Relaxed surfaces of CuAl (C2/m)

Miller indices refer to the conventional cell with roughly a = 12.1 Å, b = 4.1 Å, c = 6.9 Å, beta = 125.0°. A slab's termination, or an adsorbate's site, needn't be the most stable one. Unless it was free, the lattice is the bulk crystal's, which may come from another functional.

A (010) slab with O added as an adsorbate (Al25Cu25O), relaxed in r2SCAN with the first 30 atoms held:
51
Lattice="6.8589 0 0 -0.0144 9.823 0 0 0 22.2675" pbc="T T F"
Al 2.596 3.656 5.74
Al -0.007 4.911 5.73
Al 4.248 6.167 5.74
Cu 0 0 5.801
Cu 2.37 1.054 5.816
Cu 4.474 8.769 5.816
Al 4.827 1.499 5.85
Cu 0.246 2.517 5.86
Cu 6.598 7.306 5.86
Al 2.018 8.324 5.85
Al 3.429 0 7.84
Al 0.853 1.176 7.83
Al 5.558 3.395 7.778
Cu 3.422 4.911 7.805
Al 1.286 6.428 7.778
Al 5.992 8.647 7.83
Cu 3.328 2.397 7.88
Cu 1.151 3.851 7.888
Cu 5.693 5.972 7.888
Cu 3.516 7.426 7.88
Cu 0 0 9.884
Cu 2.324 1.064 9.884
Al 4.786 1.547 9.884
Cu 0.16 2.521 9.884
Al 2.632 3.72 9.884
Al -0.007 4.911 9.884
Al 4.212 6.103 9.884
Cu 6.685 7.302 9.884
Al 2.059 8.276 9.884
Cu 4.52 8.759 9.884
Al 3.43 -0.001 11.918
Al 0.843 1.182 11.935
Cu 3.336 2.409 11.917
Cu 1.175 3.861 11.91
Cu 3.423 4.91 11.879
Cu 5.671 5.961 11.91
Cu 3.51 7.412 11.917
Al 6.001 8.64 11.935
Al 5.575 3.39 11.973
Al 1.272 6.431 11.974
Al 4.837 1.48 13.89
Cu 0.255 2.515 13.931
Cu 6.591 7.306 13.93
Al 2.007 8.341 13.889
Cu -0.001 0 13.974
Cu 2.376 1.031 13.963
Al -0.005 4.911 14.016
Cu 4.467 8.789 13.964
Al 2.554 3.556 14.123
Al 4.293 6.263 14.123
O 3.425 4.908 14.746

A (010) slab with O added as an adsorbate (Al25Cu25O), relaxed in r2SCAN with the first 30 atoms held:
51
Lattice="6.8589 0 0 -0.0144 9.823 0 0 0 22.2675" pbc="T T F"
Al 2.596 3.656 5.74
Al -0.007 4.911 5.73
Al 4.248 6.167 5.74
Cu 0 0 5.801
Cu 2.37 1.054 5.816
Cu 4.474 8.769 5.816
Al 4.827 1.499 5.85
Cu 0.246 2.517 5.86
Cu 6.598 7.306 5.86
Al 2.018 8.324 5.85
Al 3.429 0 7.84
Al 0.853 1.176 7.83
Al 5.558 3.395 7.778
Cu 3.422 4.911 7.805
Al 1.286 6.428 7.778
Al 5.992 8.647 7.83
Cu 3.328 2.397 7.88
Cu 1.151 3.851 7.888
Cu 5.693 5.972 7.888
Cu 3.516 7.426 7.88
Cu 0 0 9.884
Cu 2.324 1.064 9.884
Al 4.786 1.547 9.884
Cu 0.16 2.521 9.884
Al 2.632 3.72 9.884
Al -0.007 4.911 9.884
Al 4.212 6.103 9.884
Cu 6.685 7.302 9.884
Al 2.059 8.276 9.884
Cu 4.52 8.759 9.884
Cu 3.295 2.402 11.845
Al 3.479 0.028 11.95
Al 0.863 1.162 11.933
Cu 1.163 3.843 11.907
Cu 5.714 5.953 11.889
Cu 3.521 7.44 11.87
Al 6.021 8.619 11.926
Al 5.55 3.37 11.99
Cu 3.442 4.909 11.989
Al 1.296 6.428 11.961
Cu 0.236 2.518 13.862
Cu 6.597 7.304 13.909
Al 2.021 8.283 13.917
Cu 4.479 8.804 13.942
Cu 2.288 0.939 13.965
Al 4.246 6.24 14.02
Cu 6.786 9.822 13.984
Al 4.825 1.58 14.114
Al 2.639 3.759 14.098
Al -0.005 4.902 14.067
O 3.468 2.416 14.894

A (51-1) slab with O added as an adsorbate (Al25Cu25O), relaxed in r2SCAN with the first 27 atoms held:
51
Lattice="7.9724 0 0 -0.1629 8.5419 0 0 0 22.6931" pbc="T T F"
Al 5.912 0.069 5.929
Al 2.048 5.997 5.858
Cu 3.969 1.592 5.98
Al 5.696 5.718 5.971
Cu 2.006 0.045 6.145
Cu 3.741 4.224 6.094
Cu -0.021 4.503 6.084
Al 1.675 2.535 6.244
Al 6.005 2.942 6.208
Cu 7.754 7.022 6.23
Al 0.157 0.435 7.737
Al 3.614 8.533 7.908
Cu 7.842 2.883 8.016
Cu 1.847 4.439 7.96
Al 3.841 2.896 8.093
Cu 1.636 7.062 8.115
Cu 5.872 7.303 8.073
Al 3.948 5.767 8.174
Cu 5.838 1.32 8.306
Al 7.499 5.374 8.343
Al 6.107 3.312 9.803
Cu 7.731 7.342 9.908
Al 1.659 2.875 9.98
Cu 7.708 1.391 10.089
Cu 3.956 1.588 10.104
Al 1.764 5.76 10.097
Cu 5.75 5.76 10.097
Al 2.029 0.111 10.224
Cu 3.769 4.182 10.275
Al 5.388 8.211 10.37
Al 4 6.142 11.842
Cu 5.822 1.656 11.874
Al 7.547 5.734 12.004
Al 7.8 0.095 12.118
Cu 5.632 4.2 12.129
Cu 1.875 4.461 12.067
Cu 3.833 0.095 12.182
Cu 1.666 7.075 12.238
Al 7.898 2.968 12.3
Al 3.506 2.548 12.401
Cu 3.714 4.529 13.928
Al 5.619 0.024 14.047
Al 2.069 0.435 13.95
Cu 1.728 2.937 14.054
Cu 3.519 6.995 14.097
Cu 7.762 7.27 14.08
Cu 7.84 1.35 14.267
Al 5.631 2.998 14.284
Al 1.423 5.473 14.341
Al 5.809 5.794 14.277
O 5.903 1.458 15.06

A (51-1) slab with O added as an adsorbate (Al25Cu25O), relaxed in r2SCAN with the first 27 atoms held:
51
Lattice="7.9724 0 0 -0.1629 8.5419 0 0 0 22.6931" pbc="T T F"
Al 5.912 0.069 5.929
Al 2.048 5.997 5.858
Cu 3.969 1.592 5.98
Al 5.696 5.718 5.971
Cu 2.006 0.045 6.145
Cu 3.741 4.224 6.094
Cu -0.021 4.503 6.084
Al 1.675 2.535 6.244
Al 6.005 2.942 6.208
Cu 7.754 7.022 6.23
Al 0.157 0.435 7.737
Al 3.614 8.533 7.908
Cu 7.842 2.883 8.016
Cu 1.847 4.439 7.96
Al 3.841 2.896 8.093
Cu 1.636 7.062 8.115
Cu 5.872 7.303 8.073
Al 3.948 5.767 8.174
Cu 5.838 1.32 8.306
Al 7.499 5.374 8.343
Al 6.107 3.312 9.803
Cu 7.731 7.342 9.908
Al 1.659 2.875 9.98
Cu 7.708 1.391 10.089
Cu 3.956 1.588 10.104
Al 1.764 5.76 10.097
Cu 5.75 5.76 10.097
Al 2.025 0.117 10.204
Cu 3.764 4.186 10.269
Al 5.389 8.21 10.362
Cu 5.817 1.652 11.876
Al 4.026 6.139 11.873
Al 7.803 0.058 12.084
Cu 5.593 4.193 12.118
Cu 1.866 4.454 12.057
Al 7.523 5.74 12.066
Cu 3.835 0.084 12.152
Al 7.885 2.971 12.233
Cu 1.682 7.076 12.208
Al 3.531 2.538 12.457
Al 2.038 0.451 13.918
Cu 3.643 4.545 13.875
Al 5.653 0.037 14.04
Cu 1.637 2.932 14.022
Cu 3.535 7.046 14.092
Cu 7.756 7.303 14.098
Cu 7.721 1.33 14.175
Al 5.906 2.912 14.308
Al 1.444 5.545 14.334
Al 5.794 5.807 14.373
O 5.649 4.321 15.28

A (31-3) slab with O added as an adsorbate (Al25Cu25O), relaxed in r2SCAN with the first 27 atoms held:
51
Lattice="8.5435 0 0 -2.9023 8.0416 0 0 0 22.6902" pbc="T T F"
Al 5.672 1.953 5.943
Al 2.76 2.092 5.946
Al 2.544 5.744 5.886
Cu 6.99 3.945 6.107
Cu 4.419 4.117 6.118
Cu 4.051 7.824 6.141
Cu 0.012 5.911 6.24
Al -0.017 1.841 6.253
Cu 1.523 7.965 6.312
Al 6.081 6.196 6.39
Al -0.444 7.789 7.754
Al -0.015 4.101 7.927
Al 2.806 3.994 8.042
Cu 4.132 5.999 7.998
Cu 4.091 1.805 8.102
Cu 5.643 8.024 8.071
Cu 1.556 6.194 8.215
Cu 1.507 2.004 8.292
Al 5.649 3.831 8.275
Al 6.062 0.256 8.389
Al -0.456 1.749 9.772
Al 5.596 6.205 9.887
Cu 4.128 0.02 9.988
Cu 1.534 0.194 10.11
Cu 5.644 2.034 10.095
Cu 1.211 3.874 10.08
Al -0.079 6.055 10.095
Cu -1.379 4.046 10.196
Al 2.794 5.904 10.305
Al 3.206 2.328 10.4
Al 5.224 3.821 11.765
Al 5.661 0.228 11.897
Cu 1.238 2.066 11.852
Cu -1.721 5.917 11.963
Al 8.484 0.075 12.148
Cu 7.22 2.277 12.113
Cu 2.735 4.062 12.138
Cu 4.255 6.111 12.188
Al -0.166 8.033 12.268
Al 0.278 4.321 12.416
Cu 6.833 4.151 13.838
Al 2.292 5.896 13.772
Cu -0.176 6.2 13.927
Al 2.772 2.23 14.001
Cu 4.348 4.301 14.018
Cu 4.31 0.105 14.058
Cu 3.941 7.966 14.083
Al -0.163 1.904 14.325
Al 5.593 2.118 14.281
Al 5.844 6.383 14.295
O 1.378 2.165 15.019
